Relaxed crystal structures

Sc11Ga20TcO48 (F222), relaxed in r2SCAN:
{"group": "F222", "cell": {"a": 11.913, "b": 16.948, "c": 17.009}, "sites": [["Sc", "4a", 0, 0, 0], ["Sc", "4b", 0, 0, 0.5], ["Sc", "4c", 0.25, 0.25, 0.25], ["Sc", "16k", 0.1244, 0.1874, 0.0632], ["Sc", "16k", 0.1271, 0.0611, 0.685], ["Ga", "8e", 0.2487, 0, 0], ["Ga", "8j", 0.503, 0.25, 0.25], ["Ga", "16k", 0.1227, 0.186, 0.5592], ["Ga", "16k", 0.1239, 0.0636, 0.1893], ["Ga", "16k", 0.1249, 0.1253, 0.3746], ["Ga", "16k", 0.1262, 0.1241, 0.8759], ["Tc", "4d", 0.25, 0.25, 0.75], ["O", "16k", 0.0241, 0.1064, 0.5807], ["O", "16k", 0.026, 0.0848, 0.1094], ["O", "16k", 0.0625, 0.0634, 0.2877], ["O", "16k", 0.0667, 0.2135, 0.9391], ["O", "16k", 0.0983, 0.2313, 0.3283], ["O", "16k", 0.1091, 0.1727, 0.7676], ["O", "16k", 0.146, 0.0783, 0.9823], ["O", "16k", 0.1516, 0.0188, 0.4206], ["O", "16k", 0.1815, 0.036, 0.8093], ["O", "16k", 0.1846, 0.1892, 0.461], ["O", "16k", 0.2213, 0.1579, 0.6351], ["O", "16k", 0.2234, 0.1431, 0.1679]]}

Sc11Ga20OsO48 (P1), relaxed in r2SCAN:
{"group": "P1", "cell": {"a": 10.353, "b": 10.324, "c": 10.402, "alpha": 109.67, "beta": 109.38, "gamma": 109.48}, "sites": [["Os", "1a", 0.1548, 0.8759, 0.752], ["Sc", "1a", 0.8738, 0.125, 0.2498], ["Sc", "1a", 0.1198, 0.746, 0.371], ["Sc", "1a", 0.875, 0.2515, 0.6273], ["Sc", "1a", 0.374, 0.624, 0.2527], ["Sc", "1a", 0.6251, 0.3758, 0.7469], ["Sc", "1a", 0.3758, 0.2514, 0.1297], ["Sc", "1a", 0.625, 0.7497, 0.8768], ["Sc", "1a", 0.7493, 0.6314, 0.373], ["Sc", "1a", 0.2501, 0.3754, 0.6268], ["Sc", "1a", 0.2432, 0.8728, 0.1273], ["Sc", "1a", 0.7545, 0.1263, 0.878], ["Ga", "1a", -0.0008, -0.0063, -0.0018], ["Ga", "1a", -0.0074, -0.0025, 0.4933], ["Ga", "1a", 0.4979, 0.001, 0.5001], ["Ga", "1a", 0.5022, 0.5015, 0.5017], ["Ga", "1a", 0.0004, 0.502, 0.5033], ["Ga", "1a", 0.5042, 0.0043, 0.004], ["Ga", "1a", 0.4971, 0.4964, -0.0019], ["Ga", "1a", 0.0015, 0.4955, -0.0009], ["Ga", "1a", 0.3708, 0.1246, 0.7445], ["Ga", "1a", 0.6216, 0.8735, 0.2487], ["Ga", "1a", 0.3811, 0.7541, 0.6287], ["Ga", "1a", 0.6254, 0.2523, 0.3759], ["Ga", "1a", 0.1255, 0.3711, 0.2493], ["Ga", "1a", 0.8829, 0.6308, 0.7554], ["Ga", "1a", 0.1211, 0.2331, 0.8681], ["Ga", "1a", 0.8754, 0.7484, 0.1199], ["Ga", "1a", 0.7546, 0.3785, 0.1284], ["Ga", "1a", 0.2485, 0.625, 0.8751], ["Ga", "1a", 0.2502, 0.1282, 0.375], ["Ga", "1a", 0.744, 0.8738, 0.6234], ["O", "1a", 0.0826, 0.3728, 0.4064], ["O", "1a", 0.9328, 0.6487, 0.6069], ["O", "1a", 0.9676, 0.2836, 0.8721], ["O", "1a", 0.0339, 0.7025, 0.1358], ["O", "1a", 0.4106, 0.3236, 0.7849], ["O", "1a", 0.5784, 0.6723, 0.2079], ["O", "1a", 0.5395, 0.9129, 0.8274], ["O", "1a", 0.4661, 0.0946, 0.1764], ["O", "1a", 0.9655, 0.1734, 0.0877], ["O", "1a", 0.0282, 0.8122, 0.9416], ["O", "1a", 0.4189, 0.5942, 0.6312], ["O", "1a", 0.5889, 0.4134, 0.3743], ["O", "1a", 0.5315, 0.1302, 0.7079], ["O", "1a", 0.4641, 0.8708, 0.2923], ["O", "1a", 0.0796, 0.2063, 0.6734], ["O", "1a", 0.9142, 0.7882, 0.3178], ["O", "1a", 0.6748, 0.59, 0.9607], ["O", "1a", 0.319, 0.3953, 0.0309], ["O", "1a", 0.0937, 0.1296, 0.4184], ["O", "1a", 0.8806, 0.8666, 0.5548], ["O", "1a", 0.6263, 0.2115, 0.5335], ["O", "1a", 0.3664, 0.7894, 0.4661], ["O", "1a", 0.7171, 0.1794, 0.0911], ["O", "1a", 0.2835, 0.8259, 0.9164], ["O", "1a", 0.8695, 0.9106, 0.0878], ["O", "1a", 0.1226, 0.0683, 0.9025], ["O", "1a", 0.7913, 0.3687, 0.9658], ["O", "1a", 0.2115, 0.6283, 0.0353], ["O", "1a", 0.8257, 0.2958, 0.4219], ["O", "1a", 0.1831, 0.7128, 0.5967], ["O", "1a", 0.4096, 0.3257, 0.5369], ["O", "1a", 0.5817, 0.6758, 0.4629], ["O", "1a", 0.7082, 0.0375, 0.6315], ["O", "1a", 0.2853, 0.9653, 0.3712], ["O", "1a", 0.6795, 0.5823, 0.7089], ["O", "1a", 0.3246, 0.4129, 0.289], ["O", "1a", 0.0929, 0.4635, 0.6766], ["O", "1a", 0.9114, 0.5401, 0.329], ["O", "1a", 0.6205, 0.9117, 0.089], ["O", "1a", 0.3768, 0.0865, 0.906], ["O", "1a", 0.7885, 0.9111, 0.8219], ["O", "1a", 0.2148, 0.0913, 0.179], ["O", "1a", 0.8203, 0.0388, 0.4013], ["O", "1a", 0.169, 0.958, 0.5905], ["O", "1a", 0.4068, 0.5842, 0.874], ["O", "1a", 0.5937, 0.4157, 0.1249], ["O", "1a", 0.8737, 0.4624, 0.7879], ["O", "1a", 0.1302, 0.5315, 0.2105]]}

Sc11Ga20NbO48 (F222), relaxed in r2SCAN:
{"group": "F222", "cell": {"a": 11.956, "b": 16.883, "c": 16.918}, "sites": [["Sc", "4a", 0, 0, 0], ["Sc", "4b", 0, 0, 0.5], ["Sc", "4c", 0.25, 0.25, 0.25], ["Sc", "16k", 0.1252, 0.0625, 0.3124], ["Sc", "16k", 0.1257, 0.1875, 0.938], ["Ga", "8e", 0.2502, 0, 0], ["Ga", "8j", 0.0004, 0.25, 0.25], ["Ga", "16k", 0.1244, 0.1248, 0.1252], ["Ga", "16k", 0.1237, 0.1253, 0.6245], ["Ga", "16k", 0.1258, 0.0634, 0.8117], ["Ga", "16k", 0.1257, 0.1876, 0.4374], ["Nb", "4d", 0.25, 0.25, 0.75], ["O", "16k", 0.0271, 0.1076, 0.4172], ["O", "16k", 0.0284, 0.0839, 0.8923], ["O", "16k", 0.0644, 0.062, 0.713], ["O", "16k", 0.0669, 0.2128, 0.0604], ["O", "16k", 0.0984, 0.2337, 0.6692], ["O", "16k", 0.1013, 0.1711, 0.2309], ["O", "16k", 0.149, 0.0191, 0.5789], ["O", "16k", 0.1486, 0.0782, 0.02], ["O", "16k", 0.184, 0.0367, 0.1893], ["O", "16k", 0.1854, 0.1883, 0.5368], ["O", "16k", 0.2233, 0.1665, 0.3572], ["O", "16k", 0.2266, 0.1423, 0.8323]]}

Sc11Ga20CrO48 (P1), relaxed in r2SCAN:
{"group": "P1", "cell": {"a": 10.381, "b": 10.345, "c": 10.393, "alpha": 109.44, "beta": 109.49, "gamma": 109.83}, "sites": [["Cr", "1a", 0.1622, 0.8586, 0.743], ["Sc", "1a", 0.8737, 0.1251, 0.2492], ["Sc", "1a", 0.1223, 0.7481, 0.3711], ["Sc", "1a", 0.8745, 0.25, 0.6249], ["Sc", "1a", 0.3744, 0.6247, 0.2504], ["Sc", "1a", 0.6267, 0.3762, 0.7478], ["Sc", "1a", 0.3693, 0.2515, 0.1287], ["Sc", "1a", 0.6281, 0.7504, 0.8756], ["Sc", "1a", 0.7475, 0.6317, 0.3709], ["Sc", "1a", 0.2504, 0.3738, 0.6274], ["Sc", "1a", 0.2438, 0.8748, 0.1241], ["Sc", "1a", 0.7546, 0.1272, 0.8785], ["Ga", "1a", 0.0025, -0.0006, 0.0008], ["Ga", "1a", -0.0041, -0.0031, 0.498], ["Ga", "1a", 0.4997, 0.0012, 0.499], ["Ga", "1a", 0.5042, 0.5015, 0.5021], ["Ga", "1a", 0.001, 0.5, 0.5022], ["Ga", "1a", 0.5031, 0.0008, 0.0014], ["Ga", "1a", 0.498, 0.4968, -0.0021], ["Ga", "1a", 0.0001, 0.4977, -0.0004], ["Ga", "1a", 0.3689, 0.1208, 0.7414], ["Ga", "1a", 0.625, 0.8749, 0.2503], ["Ga", "1a", 0.3865, 0.7525, 0.6256], ["Ga", "1a", 0.6242, 0.2517, 0.3727], ["Ga", "1a", 0.126, 0.3731, 0.2506], ["Ga", "1a", 0.8859, 0.6336, 0.7571], ["Ga", "1a", 0.1234, 0.2448, 0.8744], ["Ga", "1a", 0.8749, 0.7486, 0.1208], ["Ga", "1a", 0.7519, 0.3774, 0.128], ["Ga", "1a", 0.2489, 0.6214, 0.8756], ["Ga", "1a", 0.2531, 0.1277, 0.3794], ["Ga", "1a", 0.7449, 0.8747, 0.6232], ["O", "1a", 0.0836, 0.3727, 0.4077], ["O", "1a", 0.947, 0.6509, 0.6148], ["O", "1a", 0.9655, 0.2876, 0.8727], ["O", "1a", 0.034, 0.7056, 0.1329], ["O", "1a", 0.4083, 0.3202, 0.7852], ["O", "1a", 0.5856, 0.6753, 0.2104], ["O", "1a", 0.5429, 0.9103, 0.8262], ["O", "1a", 0.463, 0.0942, 0.172], ["O", "1a", 0.9636, 0.1747, 0.0913], ["O", "1a", 0.0365, 0.8221, 0.9355], ["O", "1a", 0.4199, 0.5919, 0.6296], ["O", "1a", 0.5926, 0.4165, 0.3776], ["O", "1a", 0.532, 0.1306, 0.707], ["O", "1a", 0.4661, 0.8712, 0.2905], ["O", "1a", 0.08, 0.2065, 0.6761], ["O", "1a", 0.9151, 0.7877, 0.3184], ["O", "1a", 0.6745, 0.5886, 0.9597], ["O", "1a", 0.3224, 0.4088, 0.0361], ["O", "1a", 0.0973, 0.1297, 0.4228], ["O", "1a", 0.8826, 0.8641, 0.5579], ["O", "1a", 0.6272, 0.2108, 0.5312], ["O", "1a", 0.3695, 0.7896, 0.4641], ["O", "1a", 0.7142, 0.1783, 0.0883], ["O", "1a", 0.2828, 0.819, 0.91], ["O", "1a", 0.8708, 0.9097, 0.0863], ["O", "1a", 0.133, 0.0939, 0.9237], ["O", "1a", 0.7903, 0.3704, 0.9669], ["O", "1a", 0.2106, 0.6293, 0.0357], ["O", "1a", 0.8242, 0.2932, 0.4185], ["O", "1a", 0.1888, 0.713, 0.5933], ["O", "1a", 0.4141, 0.3265, 0.5399], ["O", "1a", 0.5814, 0.6761, 0.4621], ["O", "1a", 0.7095, 0.0379, 0.6307], ["O", "1a", 0.2867, 0.9638, 0.3717], ["O", "1a", 0.6835, 0.5877, 0.7111], ["O", "1a", 0.3239, 0.4115, 0.2885], ["O", "1a", 0.0929, 0.4606, 0.6756], ["O", "1a", 0.9097, 0.5393, 0.3295], ["O", "1a", 0.6234, 0.9139, 0.0906], ["O", "1a", 0.3676, 0.0644, 0.8901], ["O", "1a", 0.7922, 0.9153, 0.8231], ["O", "1a", 0.2163, 0.0914, 0.1838], ["O", "1a", 0.8243, 0.0395, 0.404], ["O", "1a", 0.1671, 0.9517, 0.5904], ["O", "1a", 0.408, 0.5838, 0.8737], ["O", "1a", 0.588, 0.41, 0.1211], ["O", "1a", 0.8727, 0.4647, 0.7883], ["O", "1a", 0.1299, 0.5331, 0.2115]]}

Sc11Ga20TcO48 (P1), relaxed in r2SCAN:
{"group": "P1", "cell": {"a": 10.357, "b": 10.335, "c": 10.403, "alpha": 109.66, "beta": 109.38, "gamma": 109.52}, "sites": [["Tc", "1a", 0.1556, 0.8737, 0.7501], ["Sc", "1a", 0.8738, 0.1248, 0.2496], ["Sc", "1a", 0.12, 0.7452, 0.3703], ["Sc", "1a", 0.8749, 0.2515, 0.627], ["Sc", "1a", 0.3737, 0.6237, 0.2521], ["Sc", "1a", 0.6249, 0.3759, 0.7466], ["Sc", "1a", 0.3746, 0.2502, 0.1278], ["Sc", "1a", 0.6253, 0.7499, 0.8766], ["Sc", "1a", 0.747, 0.6307, 0.3707], ["Sc", "1a", 0.2497, 0.3752, 0.6266], ["Sc", "1a", 0.2428, 0.8726, 0.1273], ["Sc", "1a", 0.7543, 0.1265, 0.878], ["Ga", "1a", -0.0001, -0.0046, -0.0013], ["Ga", "1a", -0.0074, -0.0022, 0.4943], ["Ga", "1a", 0.4981, 0.0009, 0.4998], ["Ga", "1a", 0.5021, 0.5012, 0.5012], ["Ga", "1a", 0.0002, 0.5011, 0.5026], ["Ga", "1a", 0.5041, 0.0038, 0.0038], ["Ga", "1a", 0.4974, 0.497, -0.002], ["Ga", "1a", 0.0005, 0.4955, -0.0007], ["Ga", "1a", 0.3725, 0.1253, 0.7465], ["Ga", "1a", 0.6217, 0.874, 0.2487], ["Ga", "1a", 0.3818, 0.7537, 0.6275], ["Ga", "1a", 0.6251, 0.2523, 0.3755], ["Ga", "1a", 0.1254, 0.3714, 0.2495], ["Ga", "1a", 0.8833, 0.6315, 0.757], ["Ga", "1a", 0.1215, 0.2362, 0.8699], ["Ga", "1a", 0.8757, 0.7493, 0.1205], ["Ga", "1a", 0.7536, 0.3779, 0.1283], ["Ga", "1a", 0.2486, 0.6241, 0.8761], ["Ga", "1a", 0.2504, 0.1281, 0.3757], ["Ga", "1a", 0.7441, 0.8737, 0.6232], ["O", "1a", 0.0823, 0.3722, 0.4063], ["O", "1a", 0.9374, 0.6472, 0.6105], ["O", "1a", 0.9668, 0.2844, 0.8728], ["O", "1a", 0.0336, 0.7026, 0.1352], ["O", "1a", 0.4108, 0.3235, 0.7852], ["O", "1a", 0.5799, 0.6734, 0.2085], ["O", "1a", 0.5391, 0.9123, 0.827], ["O", "1a", 0.4657, 0.0939, 0.176], ["O", "1a", 0.9653, 0.1737, 0.0881], ["O", "1a", 0.029, 0.8143, 0.9419], ["O", "1a", 0.4191, 0.594, 0.6309], ["O", "1a", 0.589, 0.4134, 0.3741], ["O", "1a", 0.5315, 0.1297, 0.7078], ["O", "1a", 0.4639, 0.8708, 0.2915], ["O", "1a", 0.0784, 0.2068, 0.674], ["O", "1a", 0.9159, 0.789, 0.3186], ["O", "1a", 0.6751, 0.5907, 0.9608], ["O", "1a", 0.3199, 0.3982, 0.0318], ["O", "1a", 0.0943, 0.1301, 0.4196], ["O", "1a", 0.8804, 0.8647, 0.5546], ["O", "1a", 0.6259, 0.2114, 0.5333], ["O", "1a", 0.3675, 0.7896, 0.4652], ["O", "1a", 0.7171, 0.1793, 0.0912], ["O", "1a", 0.2821, 0.8242, 0.9162], ["O", "1a", 0.8698, 0.9112, 0.0881], ["O", "1a", 0.1249, 0.0738, 0.9061], ["O", "1a", 0.7902, 0.3686, 0.9659], ["O", "1a", 0.2109, 0.6275, 0.0358], ["O", "1a", 0.8254, 0.2951, 0.422], ["O", "1a", 0.1831, 0.7118, 0.5925], ["O", "1a", 0.4101, 0.3259, 0.5371], ["O", "1a", 0.5815, 0.6755, 0.4625], ["O", "1a", 0.7086, 0.0374, 0.6311], ["O", "1a", 0.2849, 0.9649, 0.3716], ["O", "1a", 0.6797, 0.5828, 0.7088], ["O", "1a", 0.3242, 0.4131, 0.2886], ["O", "1a", 0.094, 0.4636, 0.6767], ["O", "1a", 0.9098, 0.5398, 0.329], ["O", "1a", 0.6206, 0.9119, 0.089], ["O", "1a", 0.3795, 0.0882, 0.9087], ["O", "1a", 0.7889, 0.9118, 0.822], ["O", "1a", 0.2153, 0.0916, 0.18], ["O", "1a", 0.8206, 0.0386, 0.4015], ["O", "1a", 0.1686, 0.9614, 0.5943], ["O", "1a", 0.4072, 0.5847, 0.8742], ["O", "1a", 0.5933, 0.4162, 0.1247], ["O", "1a", 0.8733, 0.4626, 0.7884], ["O", "1a", 0.1293, 0.532, 0.2114]]}

Sc11Ga20TcO48 (F222), no spin, relaxed in r2SCAN:
{"group": "F222", "cell": {"a": 11.93, "b": 16.846, "c": 16.914}, "sites": [["Sc", "4a", 0, 0, 0], ["Sc", "4b", 0, 0, 0.5], ["Sc", "4c", 0.25, 0.25, 0.25], ["Sc", "16k", 0.1252, 0.0625, 0.3122], ["Sc", "16k", 0.1263, 0.1876, 0.9378], ["Ga", "8e", 0.25, 0, 0], ["Ga", "8j", 0.5014, 0.25, 0.25], ["Ga", "16k", 0.1235, 0.1247, 0.1256], ["Ga", "16k", 0.1235, 0.126, 0.625], ["Ga", "16k", 0.1264, 0.1876, 0.4373], ["Ga", "16k", 0.1271, 0.0646, 0.8107], ["Tc", "4d", 0.25, 0.25, 0.75], ["O", "16k", 0.0269, 0.108, 0.4172], ["O", "16k", 0.0301, 0.0842, 0.8919], ["O", "16k", 0.0635, 0.0624, 0.7128], ["O", "16k", 0.0663, 0.213, 0.0607], ["O", "16k", 0.1006, 0.1711, 0.2313], ["O", "16k", 0.1012, 0.2358, 0.6696], ["O", "16k", 0.1479, 0.0781, 0.0205], ["O", "16k", 0.1493, 0.0193, 0.579], ["O", "16k", 0.1836, 0.0363, 0.1896], ["O", "16k", 0.186, 0.188, 0.5367], ["O", "16k", 0.2239, 0.1665, 0.357], ["O", "16k", 0.229, 0.1435, 0.8302]]}

Sc11Ga20TcO48 (F222), relaxed in r2SCAN0:
{"group": "F222", "cell": {"a": 11.842, "b": 16.841, "c": 16.908}, "sites": [["Sc", "4a", 0, 0, 0], ["Sc", "4b", 0, 0, 0.5], ["Sc", "4c", 0.25, 0.25, 0.25], ["Sc", "16k", 0.1244, 0.1874, 0.0632], ["Sc", "16k", 0.1271, 0.0611, 0.685], ["Ga", "8e", 0.2487, 0, 0], ["Ga", "8j", 0.503, 0.25, 0.25], ["Ga", "16k", 0.1227, 0.186, 0.5593], ["Ga", "16k", 0.124, 0.0636, 0.1893], ["Ga", "16k", 0.1249, 0.1253, 0.3746], ["Ga", "16k", 0.1261, 0.1241, 0.8758], ["Tc", "4d", 0.25, 0.25, 0.75], ["O", "16k", 0.0241, 0.1066, 0.5808], ["O", "16k", 0.0259, 0.0848, 0.1098], ["O", "16k", 0.0631, 0.0633, 0.2877], ["O", "16k", 0.0667, 0.2136, 0.9388], ["O", "16k", 0.0981, 0.2311, 0.3281], ["O", "16k", 0.1091, 0.1728, 0.7676], ["O", "16k", 0.1462, 0.0782, 0.9822], ["O", "16k", 0.1518, 0.019, 0.4208], ["O", "16k", 0.1814, 0.0359, 0.8096], ["O", "16k", 0.1841, 0.1892, 0.4611], ["O", "16k", 0.2215, 0.1582, 0.6348], ["O", "16k", 0.2233, 0.1429, 0.1678]]}

Sc11Ga20ReO48 (F222), relaxed in r2SCAN:
{"group": "F222", "cell": {"a": 11.929, "b": 16.842, "c": 16.92}, "sites": [["Sc", "4a", 0, 0, 0], ["Sc", "4b", 0, 0, 0.5], ["Sc", "4c", 0.25, 0.25, 0.25], ["Sc", "16k", 0.1253, 0.0625, 0.3122], ["Sc", "16k", 0.1266, 0.1876, 0.938], ["Ga", "8e", 0.2499, 0, 0], ["Ga", "8j", 0.5013, 0.25, 0.25], ["Ga", "16k", 0.1233, 0.1246, 0.1257], ["Ga", "16k", 0.1232, 0.126, 0.6249], ["Ga", "16k", 0.1274, 0.0649, 0.8104], ["Ga", "16k", 0.1266, 0.1876, 0.4373], ["Re", "4d", 0.25, 0.25, 0.75], ["O", "16k", 0.027, 0.108, 0.4173], ["O", "16k", 0.0305, 0.0845, 0.8918], ["O", "16k", 0.0633, 0.0626, 0.7127], ["O", "16k", 0.0665, 0.2131, 0.0607], ["O", "16k", 0.1006, 0.1711, 0.2313], ["O", "16k", 0.1013, 0.2362, 0.6695], ["O", "16k", 0.1477, 0.078, 0.0207], ["O", "16k", 0.1494, 0.0193, 0.579], ["O", "16k", 0.1835, 0.0362, 0.1896], ["O", "16k", 0.1862, 0.1879, 0.5367], ["O", "16k", 0.224, 0.1664, 0.357], ["O", "16k", 0.2299, 0.1437, 0.8296]]}

Sc11Ga20WO48 (F222), relaxed in r2SCAN:
{"group": "F222", "cell": {"a": 11.952, "b": 16.879, "c": 16.885}, "sites": [["Sc", "4a", 0, 0, 0], ["Sc", "4b", 0, 0, 0.5], ["Sc", "4c", 0.25, 0.25, 0.25], ["Sc", "16k", 0.1256, 0.1876, 0.0627], ["Sc", "16k", 0.1273, 0.0633, 0.6885], ["Ga", "8e", 0.2504, 0, 0], ["Ga", "8j", 0.0013, 0.25, 0.25], ["Ga", "16k", 0.1239, 0.125, 0.3751], ["Ga", "16k", 0.1237, 0.1252, 0.8748], ["Ga", "16k", 0.1259, 0.0623, 0.1875], ["Ga", "16k", 0.1263, 0.1889, 0.5635], ["W", "4d", 0.25, 0.25, 0.75], ["O", "16k", 0.0269, 0.0827, 0.1077], ["O", "16k", 0.0294, 0.1081, 0.5843], ["O", "16k", 0.0635, 0.2127, 0.938], ["O", "16k", 0.0664, 0.0608, 0.2867], ["O", "16k", 0.1006, 0.1711, 0.7663], ["O", "16k", 0.1017, 0.2311, 0.329], ["O", "16k", 0.1482, 0.0201, 0.4218], ["O", "16k", 0.1495, 0.079, 0.9807], ["O", "16k", 0.1838, 0.1893, 0.4633], ["O", "16k", 0.1858, 0.0373, 0.8122], ["O", "16k", 0.2236, 0.1426, 0.1664], ["O", "16k", 0.2273, 0.1706, 0.6432]]}

Sc11Ga20MoO48 (P1), relaxed in r2SCAN:
{"group": "P1", "cell": {"a": 10.362, "b": 10.342, "c": 10.402, "alpha": 109.68, "beta": 109.41, "gamma": 109.46}, "sites": [["Mo", "1a", 0.1512, 0.8745, 0.7512], ["Sc", "1a", 0.8743, 0.1247, 0.2498], ["Sc", "1a", 0.1211, 0.7477, 0.371], ["Sc", "1a", 0.8744, 0.2508, 0.6265], ["Sc", "1a", 0.3735, 0.6241, 0.2515], ["Sc", "1a", 0.6247, 0.3757, 0.7476], ["Sc", "1a", 0.3749, 0.2521, 0.1296], ["Sc", "1a", 0.6252, 0.7496, 0.876], ["Sc", "1a", 0.7486, 0.6302, 0.3731], ["Sc", "1a", 0.2495, 0.3756, 0.6261], ["Sc", "1a", 0.2439, 0.8727, 0.1261], ["Sc", "1a", 0.7537, 0.1262, 0.8776], ["Ga", "1a", -0.0002, -0.0043, -0.001], ["Ga", "1a", -0.0062, -0.0018, 0.4942], ["Ga", "1a", 0.4986, 0.0012, 0.4993], ["Ga", "1a", 0.5014, 0.5011, 0.5013], ["Ga", "1a", -0.0002, 0.501, 0.5022], ["Ga", "1a", 0.5045, 0.0029, 0.0043], ["Ga", "1a", 0.498, 0.4972, -0.0013], ["Ga", "1a", 0.0004, 0.4959, -0.0002], ["Ga", "1a", 0.3719, 0.125, 0.7439], ["Ga", "1a", 0.6226, 0.8739, 0.2491], ["Ga", "1a", 0.3807, 0.7527, 0.6264], ["Ga", "1a", 0.6256, 0.2528, 0.3756], ["Ga", "1a", 0.125, 0.3722, 0.2498], ["Ga", "1a", 0.8803, 0.6285, 0.7547], ["Ga", "1a", 0.122, 0.2384, 0.8704], ["Ga", "1a", 0.8748, 0.7483, 0.1205], ["Ga", "1a", 0.7531, 0.3774, 0.1281], ["Ga", "1a", 0.2497, 0.6239, 0.8774], ["Ga", "1a", 0.2499, 0.1273, 0.3752], ["Ga", "1a", 0.7447, 0.8742, 0.6229], ["O", "1a", 0.0829, 0.3731, 0.4072], ["O", "1a", 0.9277, 0.6418, 0.6036], ["O", "1a", 0.9661, 0.2845, 0.8727], ["O", "1a", 0.0343, 0.7048, 0.1335], ["O", "1a", 0.4117, 0.3237, 0.7857], ["O", "1a", 0.5799, 0.6734, 0.209], ["O", "1a", 0.5384, 0.9104, 0.8263], ["O", "1a", 0.4665, 0.0965, 0.1757], ["O", "1a", 0.9652, 0.1739, 0.0895], ["O", "1a", 0.0311, 0.8153, 0.9343], ["O", "1a", 0.4177, 0.5932, 0.6298], ["O", "1a", 0.5874, 0.4127, 0.3743], ["O", "1a", 0.5328, 0.13, 0.7081], ["O", "1a", 0.4641, 0.8712, 0.2905], ["O", "1a", 0.0799, 0.2081, 0.6743], ["O", "1a", 0.9141, 0.7877, 0.3181], ["O", "1a", 0.6748, 0.5899, 0.9612], ["O", "1a", 0.3205, 0.3991, 0.0323], ["O", "1a", 0.0927, 0.1296, 0.4172], ["O", "1a", 0.8844, 0.8666, 0.5584], ["O", "1a", 0.6263, 0.2117, 0.5331], ["O", "1a", 0.3682, 0.7899, 0.4651], ["O", "1a", 0.716, 0.1785, 0.0892], ["O", "1a", 0.2882, 0.8252, 0.9225], ["O", "1a", 0.8701, 0.9091, 0.0858], ["O", "1a", 0.1252, 0.0772, 0.9083], ["O", "1a", 0.7904, 0.3695, 0.9663], ["O", "1a", 0.2106, 0.6255, 0.0361], ["O", "1a", 0.8253, 0.2941, 0.4208], ["O", "1a", 0.1824, 0.7131, 0.5921], ["O", "1a", 0.409, 0.3253, 0.5367], ["O", "1a", 0.5828, 0.6757, 0.4632], ["O", "1a", 0.7088, 0.0374, 0.6301], ["O", "1a", 0.2862, 0.9653, 0.371], ["O", "1a", 0.6783, 0.583, 0.7099], ["O", "1a", 0.3236, 0.4132, 0.2884], ["O", "1a", 0.0936, 0.4654, 0.6772], ["O", "1a", 0.91, 0.5392, 0.3286], ["O", "1a", 0.624, 0.9134, 0.0907], ["O", "1a", 0.377, 0.0831, 0.9033], ["O", "1a", 0.7893, 0.9131, 0.822], ["O", "1a", 0.2144, 0.0898, 0.179], ["O", "1a", 0.8212, 0.0384, 0.4028], ["O", "1a", 0.1703, 0.9619, 0.588], ["O", "1a", 0.4075, 0.5839, 0.8739], ["O", "1a", 0.5928, 0.4154, 0.1254], ["O", "1a", 0.8725, 0.4623, 0.7884], ["O", "1a", 0.1288, 0.5327, 0.2118]]}
